Relaxed structures from a DFT study of one Rh atom on free-standing monolayer 1T-ZrS2 with two S vacancies, one in each face and as close as they can be

They can include metastable forms and reference structures, such as a clean host or a free molecule. Learned potentials proposed many of the starting structures, and made any amorphous part.

A slab (RhS30Zr16, net moment 3 μB), relaxed in r2SCAN+rVV10:
47
Lattice="14.7135 0 0 -7.3568 12.7423 0 0 0 17" pbc="T T F"
S 0.842 2.655 6.941
S -0.945 5.823 6.928
S 2.782 5.847 6.929
S 10.07 5.817 6.95
S -2.789 9.016 6.929
S -4.64 12.147 6.943
S -0.904 12.232 6.93
S 4.602 2.659 7.008
S 6.433 5.867 7.05
S 0.936 9.038 6.963
S 8.296 2.641 7.05
S 11.992 2.606 7.063
S 4.594 9.139 7.125
S 8.25 9.086 7.063
S 2.853 12.155 7.126
Zr -0.942 7.954 8.327
Zr 2.625 1.518 8.406
Zr 6.396 1.61 8.446
Zr 4.59 4.737 8.446
Zr 0.951 4.819 8.351
Zr 11.907 4.806 8.378
Zr 2.72 7.894 8.419
Zr 10.113 7.913 8.378
Zr -2.711 11.16 8.352
Zr 0.838 11.154 8.42
Zr 10.12 1.585 8.49
Zr 8.258 4.77 8.5
Zr 6.431 7.974 8.488
Zr -0.84 1.81 8.623
Zr -6.213 11.113 8.624
Zr 4.324 10.992 8.812
S 4.554 0.49 9.838
S 2.699 3.703 9.837
S -2.751 6.909 9.831
S 0.871 6.889 9.825
S -0.958 10.056 9.826
S 8.247 0.509 9.893
S 12.055 0.507 9.884
S 6.414 3.705 9.918
S 10.129 3.731 9.899
S -0.901 3.825 9.948
S 4.562 6.891 9.892
S 8.293 6.91 9.899
S -4.498 10.054 9.949
S 6.464 10.186 9.886
Rh 0.895 0.52 9.974
S 2.57 9.981 10.072

A slab (RhS30Zr16, net moment 3 μB), relaxed in r2SCAN+rVV10:
47
Lattice="14.7135 0 0 -7.3568 12.7423 0 0 0 17" pbc="T T F"
S 4.675 2.701 6.939
S 0.879 2.601 6.983
S 11.837 2.651 6.986
S -0.947 5.825 6.959
S 10.072 5.817 6.983
S 2.786 5.867 7.003
S 8.213 8.929 6.986
S -2.788 9.013 6.959
S 0.942 9.041 7.016
S -4.667 12.207 6.983
S -0.885 12.225 7.003
S 8.272 2.655 7.072
S 6.433 5.84 7.072
S 4.61 9.123 7.145
S 2.847 12.177 7.145
Zr 2.926 1.692 8.218
Zr -1.013 1.809 8.391
Zr 0.918 4.808 8.396
Zr 11.901 4.833 8.443
Zr 10.133 7.893 8.443
Zr -0.924 7.964 8.372
Zr -6.299 10.964 8.39
Zr -2.736 11.137 8.396
Zr 6.51 1.593 8.508
Zr 4.632 4.845 8.507
Zr 8.26 4.771 8.516
Zr 2.745 7.949 8.477
Zr 0.898 11.148 8.477
Zr 10.145 1.596 8.562
Zr 6.452 7.991 8.562
Zr 4.495 11.092 8.747
Rh 6.678 12.353 9.626
S 4.502 0.543 9.814
S 2.72 3.631 9.814
S -0.903 3.737 9.904
S 10.13 3.766 9.943
S -2.729 6.922 9.88
S 0.884 6.886 9.867
S 8.324 6.893 9.943
S -4.574 10.095 9.903
S -0.953 10.069 9.867
S 8.224 0.496 9.962
S 11.892 0.651 10.04
S 6.42 3.709 9.951
S 4.54 6.878 9.962
S 6.508 9.976 10.039
S 2.683 10.046 10.061

A slab (RhS30Zr16, net moment 3 μB), relaxed in r2SCAN+rVV10:
47
Lattice="14.7135 0 0 -7.3568 12.7423 0 0 0 17" pbc="T T F"
S 8.236 8.82 6.678
S -4.325 12.282 6.691
S -2.645 8.926 6.847
S 4.641 2.705 7.032
S 10.074 5.702 6.987
S 0.976 9.015 7.05
S -0.767 12.252 6.972
S 8.255 2.673 7.141
S -0.891 5.676 7.139
S 6.375 5.805 7.055
S 2.685 5.746 7.169
S 4.575 9.209 7.24
S 11.863 2.601 7.266
S 2.856 12.239 7.257
S 0.662 2.201 7.589
Zr -6.084 10.937 7.832
Zr -2.631 11.076 8.238
Zr -4.539 7.877 8.259
Zr 6.462 7.872 8.341
Zr 2.963 1.536 8.391
Zr -0.903 7.896 8.416
Zr 2.75 7.897 8.509
Zr 0.861 11.125 8.529
Zr 6.469 1.587 8.556
Zr 4.574 4.77 8.649
Zr 8.264 4.784 8.58
Zr 11.835 4.88 8.612
Zr 9.947 1.627 8.728
Zr 0.884 4.721 8.713
Zr 4.346 11.135 8.899
Rh 0.425 0.242 9.012
Zr 13.307 1.907 9.077
S -4.598 10.128 9.583
S 6.77 10.851 9.592
S 8.288 7.044 9.844
S 4.561 0.375 9.859
S -2.799 7.033 9.93
S -0.977 10.034 9.868
S 2.798 3.56 9.998
S 6.439 3.689 10.021
S 0.915 6.888 9.995
S 4.693 6.952 9.965
S 8.142 0.457 10.099
S 10.013 3.814 10.111
S 2.638 9.975 10.143
S 11.681 0.526 10.322
S -1.007 3.966 10.302

A slab (RhS30Zr16, net moment 1 μB), relaxed in r2SCAN+rVV10:
47
Lattice="14.7135 0 0 -7.3568 12.7423 0 0 0 17" pbc="T T F"
S 1.19 3.006 6.536
S 4.767 2.702 6.912
S 11.73 2.652 6.893
S -0.962 5.934 6.903
S 2.919 5.99 6.942
S 6.582 5.872 7.142
S 10.075 5.893 7.139
S 0.968 9.05 7.066
S 8.313 2.603 7.201
S -0.963 12.106 7.224
S -2.834 9.12 7.273
S 4.747 9.136 7.312
S 2.944 12.151 7.264
S 8.292 9.121 7.436
Zr -0.777 1.955 7.665
S 1.049 0.059 7.952
Zr 2.864 1.94 8.191
Zr 0.989 4.959 8.209
Zr -2.758 4.777 8.44
Zr 4.691 4.864 8.458
Zr -0.861 7.906 8.482
Zr 2.811 7.995 8.527
Zr 1.002 11.121 8.549
Zr 6.492 1.572 8.562
Zr 10.185 1.518 8.703
Zr 8.311 4.716 8.664
Zr 6.424 7.823 8.772
Zr 10.17 7.819 8.758
Zr -2.513 10.974 8.881
Zr 4.549 11.093 8.952
Zr 8.214 10.707 9.241
Rh 13.837 0.198 9.391
S -0.743 3.519 9.551
S 4.318 0.567 9.732
S 2.7 3.728 9.777
S 0.959 6.839 9.886
S 6.401 3.683 10.005
S 10.249 3.726 10.011
S -2.601 6.8 10.018
S 8.247 0.506 10.054
S 4.507 6.81 10.071
S 8.334 6.785 10.184
S -0.763 9.978 10.15
S 2.673 10.007 10.165
S -4.437 10.015 10.343
S 11.78 0.462 10.385
S 6.3 9.843 10.464

A slab (RhS30Zr16, net moment 1 μB), relaxed in r2SCAN+rVV10:
47
Lattice="14.7135 0 0 -7.3568 12.7423 0 0 0 17" pbc="T T F"
S 1.044 2.721 6.848
S 11.814 2.814 6.796
S 4.813 2.757 6.92
S -0.938 5.912 6.985
S 2.849 5.894 7.046
S 8.307 2.659 7.079
S 10.03 5.894 7.083
S 0.935 9.008 7.088
S 8.155 8.951 7.125
S -2.845 9.05 7.08
S -0.928 12.212 7.085
S 6.474 5.853 7.191
S 2.858 12.056 7.195
S -4.814 12.245 7.172
S 4.634 9.029 7.279
Rh 6.165 12.275 7.467
Zr -1.001 1.986 8.029
Zr 3.036 1.768 8.15
Zr 10.145 1.555 8.414
Zr -2.807 4.909 8.448
Zr 0.951 4.862 8.386
Zr -0.96 8.009 8.447
Zr 8.108 10.949 8.473
Zr 0.874 11.134 8.522
Zr -2.835 11.17 8.528
Zr 6.544 1.57 8.57
Zr 8.31 4.746 8.632
Zr 4.66 4.814 8.602
Zr 2.697 7.903 8.587
Zr 10.104 7.955 8.611
Zr 6.406 7.849 8.761
Zr 4.47 10.878 8.937
S 12.363 0.536 9.57
S 2.708 3.609 9.814
S -0.889 3.713 9.785
S 4.512 0.623 9.857
S 10.227 3.641 9.926
S 0.844 6.849 9.948
S -0.992 10.109 9.945
S 8.382 0.546 9.97
S 6.458 3.687 10.045
S -2.738 6.907 9.983
S -4.679 10.145 9.976
S 4.534 6.826 10.125
S 8.33 6.847 10.108
S 2.558 9.974 10.182
S 6.489 9.991 10.204

A slab (RhS30Zr16, net moment 3 μB), relaxed in r2SCAN+rVV10:
47
Lattice="14.7135 0 0 -7.3568 12.7423 0 0 0 17" pbc="T T F"
S 4.772 2.757 6.927
Rh 6.459 12.226 7.029
S 0.88 2.551 7.116
S 11.841 2.685 7.053
S -0.95 5.829 7.101
S 2.781 5.849 7.106
S 8.244 8.916 7.054
S -2.785 9.009 7.101
S 0.931 9.034 7.082
S -4.71 12.232 7.117
S -0.903 12.23 7.107
S 8.302 2.684 7.174
S 10.095 5.831 7.17
S 6.473 5.851 7.174
S 4.645 9.037 7.162
S 2.79 12.25 7.162
Zr 3.021 1.746 8.189
Zr 13.556 1.627 8.38
Zr 8.185 10.93 8.382
Zr 0.913 4.765 8.511
Zr -0.912 7.97 8.5
Zr -2.776 11.154 8.511
Zr 6.506 1.585 8.578
Zr 10.054 1.581 8.65
Zr -2.769 4.827 8.622
Zr 4.624 4.845 8.578
Zr -4.563 7.934 8.623
Zr 6.394 7.92 8.65
Zr 2.755 8.002 8.553
Zr 0.949 11.13 8.553
Zr 4.718 11.221 8.591
Zr 8.285 4.786 8.673
S 4.492 0.584 9.875
S 2.749 3.602 9.874
S -0.906 3.655 9.938
S 0.911 6.873 9.949
S -4.646 10.134 9.939
S -0.951 10.099 9.949
S 6.407 3.701 10.036
S 2.744 10.082 9.99
S 8.247 0.507 10.07
S 11.982 0.59 10.058
S 10.133 3.724 10.072
S -2.725 6.924 10.05
S 4.56 6.891 10.07
S 8.289 6.916 10.073
S 6.499 10.085 10.059

A slab (RhS30Zr16, net moment 1 μB), relaxed in r2SCAN+rVV10:
47
Lattice="14.7135 0 0 -7.3568 12.7423 0 0 0 17" pbc="T T F"
S -4.397 12.148 6.735
S 4.66 2.69 6.806
S -2.677 9.005 6.812
S 8.275 8.968 6.808
S -0.777 12.253 6.84
S 8.387 2.704 6.937
S 10.124 5.836 6.912
S 6.439 5.852 6.933
S 0.977 9.082 6.899
S 2.661 5.854 7.029
S 4.656 9.156 6.984
S -0.828 5.804 7.094
S 2.939 12.306 7.073
S 12.032 2.735 7.176
S 0.539 0.885 8.208
Zr 3.089 1.488 8.217
Zr -6.206 10.999 8.181
Zr -2.627 11.12 8.222
Zr 6.561 1.629 8.318
Zr -4.541 7.948 8.316
Zr 2.817 8.032 8.333
Zr -0.909 8.085 8.346
Zr 0.957 11.19 8.348
Zr 4.635 4.827 8.354
Zr 8.287 4.835 8.427
Zr 6.487 8.011 8.415
Zr 10.036 1.679 8.545
Zr -2.837 5.018 8.526
Zr 4.514 11.102 8.587
Zr 0.91 5.137 8.743
Zr 13.33 2.11 9.092
S 2.662 3.535 9.629
Rh 6.615 12.263 9.557
S -4.53 10.177 9.735
S 4.638 0.51 9.762
S 6.413 3.723 9.805
S 4.608 6.889 9.814
S 8.343 6.944 9.82
S -0.87 10.166 9.798
S 8.224 0.532 9.882
S -2.736 7.131 9.897
S 6.635 9.99 9.864
S 2.752 10.088 9.934
S 10.074 3.817 9.957
S 0.974 7.164 9.99
S 11.836 0.553 10.231
S -0.928 4.171 10.265

A slab (RhS30Zr16, net moment 1 μB), relaxed in r2SCAN+rVV10:
47
Lattice="14.7135 0 0 -7.3568 12.7423 0 0 0 17" pbc="T T F"
S 8.303 8.587 6.736
S -4.459 12.205 6.768
S 6.401 5.594 7.011
S -2.7 8.941 7.045
S 4.625 2.67 7.066
S 0.741 2.767 7.135
S 10.111 5.627 7.105
S -0.848 12.226 7.119
S 8.245 2.592 7.203
S -0.968 5.814 7.181
S 2.767 5.869 7.187
S 0.961 9.035 7.196
S 2.736 12.248 7.238
S 11.905 2.581 7.264
Rh 0.761 0.495 7.439
S 4.712 9.222 7.371
Zr -5.952 10.648 7.907
Zr 6.465 7.621 8.257
Zr 2.862 1.656 8.412
Zr 10.212 7.739 8.476
Zr -2.66 11.079 8.456
Zr 0.888 4.747 8.585
Zr -0.912 7.922 8.574
Zr 2.74 7.93 8.647
Zr 6.418 1.567 8.654
Zr 4.558 4.726 8.669
Zr 8.284 4.673 8.656
Zr 11.916 4.809 8.685
Zr 0.813 11.128 8.683
Zr 10.003 1.638 8.778
Zr 13.581 1.758 8.816
Zr 4.284 11.269 8.782
S 6.833 11.871 8.783
S -4.658 10.024 9.825
S 4.435 0.451 9.928
S 8.203 6.954 9.907
S 2.719 3.601 10.017
S 4.714 6.904 9.971
S 6.398 3.675 10.102
S -2.749 6.921 10.089
S 0.935 6.905 10.068
S -1.012 10.053 10.064
S 8.153 0.504 10.161
S -0.899 3.788 10.192
S 10.052 3.752 10.188
S 2.715 10.067 10.194
S 11.774 0.609 10.264

A slab (RhS30Zr16, net moment 1 μB), relaxed in r2SCAN+rVV10:
47
Lattice="14.7135 0 0 -7.3568 12.7423 0 0 0 17" pbc="T T F"
S 0.935 2.857 6.736
S 4.63 2.689 6.804
S 11.876 2.68 6.806
S -0.926 5.92 6.81
S 2.836 5.941 6.837
S 8.259 2.649 6.931
S 10.087 5.849 6.91
S 6.506 5.91 6.935
S 0.967 9.046 6.896
S -0.987 12.119 7.027
S 2.871 12.195 6.982
S -2.774 9.122 7.092
S 4.741 9.134 7.071
S 8.355 9.055 7.177
S 1.008 0.023 8.218
Zr -0.964 1.866 8.182
Zr 2.804 1.931 8.217
Zr 0.93 4.906 8.221
Zr -2.773 4.834 8.313
Zr 4.662 4.867 8.316
Zr -0.839 7.911 8.343
Zr 2.783 7.975 8.345
Zr 0.978 11.165 8.329
Zr 6.468 1.599 8.352
Zr 10.152 1.612 8.413
Zr 8.301 4.758 8.425
Zr -4.459 7.775 8.524
Zr 6.441 7.85 8.544
Zr 4.483 11.098 8.587
Zr -2.484 10.962 8.741
Zr 8.462 10.486 9.097
S 4.364 0.538 9.628
Rh 6.539 12.338 9.56
S -0.839 3.73 9.735
S 8.24 0.545 9.812
S 6.401 3.692 9.803
S 2.732 3.762 9.761
S 10.155 3.752 9.817
S 0.982 6.905 9.796
S 11.938 0.749 9.864
S -2.578 6.806 9.894
S 4.542 6.854 9.879
S 2.724 10.079 9.932
S 8.313 6.815 9.954
S -0.696 10.003 9.986
S 6.365 9.97 10.231
S -4.236 9.851 10.264
